Relaxed crystal structures

Sc3Co2Ge3 (Cmcm), relaxed in PBE:
{"group": "Cmcm", "cell": {"a": 4.042, "b": 9.885, "c": 13.279}, "sites": [["Sc", "4c", 0, 0.1472, 0.25], ["Sc", "8f", 0, 0.4206, 0.1105], ["Co", "8f", 0, 0.2916, 0.5986], ["Ge", "4c", 0, 0.847, 0.25], ["Ge", "8f", 0, 0.1241, 0.0395]]}

HfCoGe (Pnma), relaxed in PBE:
{"group": "Pnma", "cell": {"a": 6.489, "b": 3.918, "c": 7.211}, "sites": [["Hf", "4c", 0.0095, 0.25, 0.699], ["Co", "4c", 0.1434, 0.25, 0.0695], ["Ge", "4c", 0.7731, 0.25, 0.1062]]}

Ta5CoGe2 (I4/mcm), relaxed in PBE:
{"group": "I4/mcm", "cell": {"a": 10.106, "c": 5.11}, "sites": [["Ta", "4b", 0, 0.5, 0.25], ["Ta", "16k", 0.0743, 0.2138, 0], ["Co", "4a", 0, 0, 0.25], ["Ge", "8h", 0.1649, 0.6649, 0]]}

Ta6CoGe2 (P-62m), relaxed in PBE:
{"group": "P-62m", "cell": {"a": 7.094, "c": 3.44}, "sites": [["Ta", "3f", 0.2491, 0, 0], ["Ta", "3g", 0.5918, 0, 0.5], ["Co", "1b", 0, 0, 0.5], ["Ge", "2c", "1/3", "2/3", 0]]}

Ta3CoGe (Pmc21), relaxed in PBE:
{"group": "Pmc2_1", "cell": {"a": 3.466, "b": 6.718, "c": 6.891}, "sites": [["Ta", "2a", 0, 0.7462, 0], ["Ta", "2b", 0.5, 0.4471, 0.1789], ["Ta", "2b", 0.5, 0.0826, 0.8228], ["Co", "2a", 0, 0.6141, 0.3773], ["Ge", "2a", 0, 0.8667, 0.6203]]}

NbCoGe (Pnma), relaxed in PBE:
{"group": "Pnma", "cell": {"a": 6.342, "b": 3.755, "c": 7.164}, "sites": [["Nb", "4c", 0.0217, 0.25, 0.684], ["Co", "4c", 0.1396, 0.25, 0.0622], ["Ge", "4c", 0.7684, 0.25, 0.1185]]}

TaCoGe (F-43m), relaxed in PBE:
{"group": "F-43m", "cell": {"a": 5.709}, "sites": [["Ta", "4a", 0, 0, 0], ["Ge", "4b", 0.5, 0.5, 0.5], ["Co", "4c", 0.25, 0.25, 0.25]]}

Ta7CoGe2 (Cmc21), relaxed in PBE:
{"group": "Cmc2_1", "cell": {"a": 8.785, "b": 14.838, "c": 5.273}, "sites": [["Ta", "4a", 0, 0.3239, 0.05], ["Ta", "4a", 0, 0.1246, 0.2157], ["Ta", "8b", 0.1861, 0.9299, 0.2469], ["Ta", "4a", 0, 0.5404, -0.0585], ["Ta", "8b", 0.8159, 0.7349, -0.0337], ["Co", "4a", 0, 0.8091, 0.2737], ["Ge", "8b", 0.2098, 0.5944, 0.2716]]}

Ta6CoGe2 (I4/mcm), relaxed in PBE:
{"group": "I4/mcm", "cell": {"a": 6.238, "c": 15.315}, "sites": [["Ta", "8h", 0.1599, 0.6599, 0], ["Ta", "16l", 0.1581, 0.6581, 0.3282], ["Co", "4a", 0, 0, 0.25], ["Ge", "8f", 0, 0, 0.089]]}

Ta6CoGe2 (I422), relaxed in PBE:
{"group": "I422", "cell": {"a": 6.262, "c": 15.201}, "sites": [["Ta", "8j", 0.158, 0.658, 0.25], ["Ta", "16k", 0.1527, 0.3359, 0.0862], ["Ge", "2a", 0, 0, 0], ["Co", "4e", 0, 0, 0.1659], ["Ge", "4e", 0, 0, 0.3271], ["Ge", "2b", 0, 0, 0.5]]}
